Relaxed structures: Fm-3m Al(110) on I-42d CuInSe2(110)

4 cells of Al(110) on 1 of CuInSe2(110), with [1-11] along [1-11]; the film is strained by +3.2% and +2.9% in the plane and −1.9% along its normal. The learned potential PET-MAD placed the film on the substrate, for up to three pairs of terminations. DFT then relaxed up to 6 Å on each side of the interface, with the rest of the substrate held and the rest of the film rigid, and the same atoms of each slab alone.

The interface (Al36Cu11In11Se22), relaxed in r2SCAN+rVV10:
80
Lattice="7.1032 0 0 -2.3901 6.689 0 0 0 48" pbc="T T F"
Se 2.552 0.927 7.176
Se 4.715 4.078 7.343
In -1.908 6.515 8.048
Cu 2.667 3.074 8.064
Cu 3.309 0.126 9.285
Se 1.193 4.343 9.389
In 5.916 3.265 9.49
Se 5.732 0.689 9.621
Se 2.285 0.762 11.389
In 2.359 3.377 11.512
Cu 4.705 6.684 11.496
Se 4.801 4.273 11.647
Se 5.988 0.937 13.437
In 3.552 0 13.561
Cu -1.195 3.345 13.561
Se 1.099 4.08 13.684
Se 4.65 4.08 15.483
In 0 0 15.606
Cu 2.357 3.345 15.606
Se 2.436 0.937 15.73
Se 1.241 4.282 17.529
Cu 3.552 0 17.652
In -1.195 3.345 17.652
Se 5.845 0.735 17.776
Se 2.294 0.735 19.574
Cu 0 0 19.698
In 2.357 3.345 19.698
Se 4.793 4.282 19.821
Se 5.988 0.937 21.62
In 3.552 0 21.743
Cu -1.195 3.345 21.743
Se 1.099 4.08 21.867
Se 4.65 4.12 23.613
In 7.077 0.037 23.839
Cu 2.383 3.354 23.771
Se 2.429 0.964 23.885
Se 1.295 4.359 25.648
In -1.074 3.333 25.67
Cu 3.65 0.066 25.755
Se 5.913 0.783 26.059
Se 2.324 0.9 27.591
Se 4.649 4.428 27.634
In 1.955 3.638 28.121
Cu -2.114 6.679 28.722
Al 2.841 0.607 29.901
Al 5.199 3.956 29.938
Al 2.763 5.803 29.942
Al 0.258 2.284 29.953
Al 2.715 3.206 31.192
Al 0.344 4.88 31.243
Al -2.001 6.524 31.244
Al 5.043 1.552 31.282
Al 2.694 0.708 32.685
Al 0.33 2.365 32.668
Al 5.061 4.06 32.702
Al 2.708 5.729 32.666
Al 5.047 1.56 34.042
Al 2.699 3.217 34.002
Al 0.315 4.898 34.023
Al -2.044 6.56 34.032
Al 2.698 0.715 35.427
Al 0.324 2.387 35.427
Al 5.054 4.059 35.427
Al 2.681 5.732 35.427
Al 5.063 1.548 36.833
Al 2.689 3.22 36.833
Al 0.316 4.893 36.833
Al -2.057 6.565 36.833
Al 2.699 0.712 38.163
Al 0.326 2.385 38.163
Al 5.056 4.057 38.163
Al 2.682 5.729 38.163
Al 5.064 1.548 39.636
Al 2.691 3.22 39.636
Al 0.318 4.892 39.636
Al -2.056 6.564 39.636
Al 2.701 0.71 40.879
Al 0.328 2.382 40.879
Al 5.058 4.054 40.879
Al 2.684 5.726 40.879

The strained slab of Fm-3m Al(110) alone (Al36), relaxed in r2SCAN+rVV10:
36
Lattice="7.1032 0 0 -2.3901 6.689 0 0 0 24" pbc="T T F"
Al 2.71 0.723 6.464
Al 0.337 2.396 6.464
Al 5.067 4.068 6.464
Al 2.693 5.74 6.464
Al 5.075 1.56 7.772
Al 2.702 3.232 7.772
Al 0.328 4.904 7.772
Al -2.045 6.576 7.772
Al 2.709 0.724 9.208
Al 0.336 2.396 9.208
Al 5.066 4.069 9.208
Al 2.693 5.741 9.208
Al 5.074 1.561 10.569
Al 2.701 3.233 10.569
Al 0.327 4.905 10.569
Al -2.046 6.578 10.569
Al 2.708 0.726 11.994
Al 0.335 2.398 11.994
Al 5.064 4.07 11.994
Al 2.691 5.742 11.994
Al 5.073 1.559 13.4
Al 2.7 3.231 13.4
Al 0.326 4.904 13.4
Al -2.047 6.576 13.4
Al 2.709 0.723 14.73
Al 0.336 2.395 14.73
Al 5.066 4.068 14.73
Al 2.692 5.74 14.73
Al 5.074 1.558 16.202
Al 2.701 3.231 16.202
Al 0.328 4.903 16.202
Al -2.046 6.575 16.202
Al 2.711 0.721 17.445
Al 0.338 2.393 17.445
Al 5.068 4.065 17.445
Al 2.694 5.737 17.445
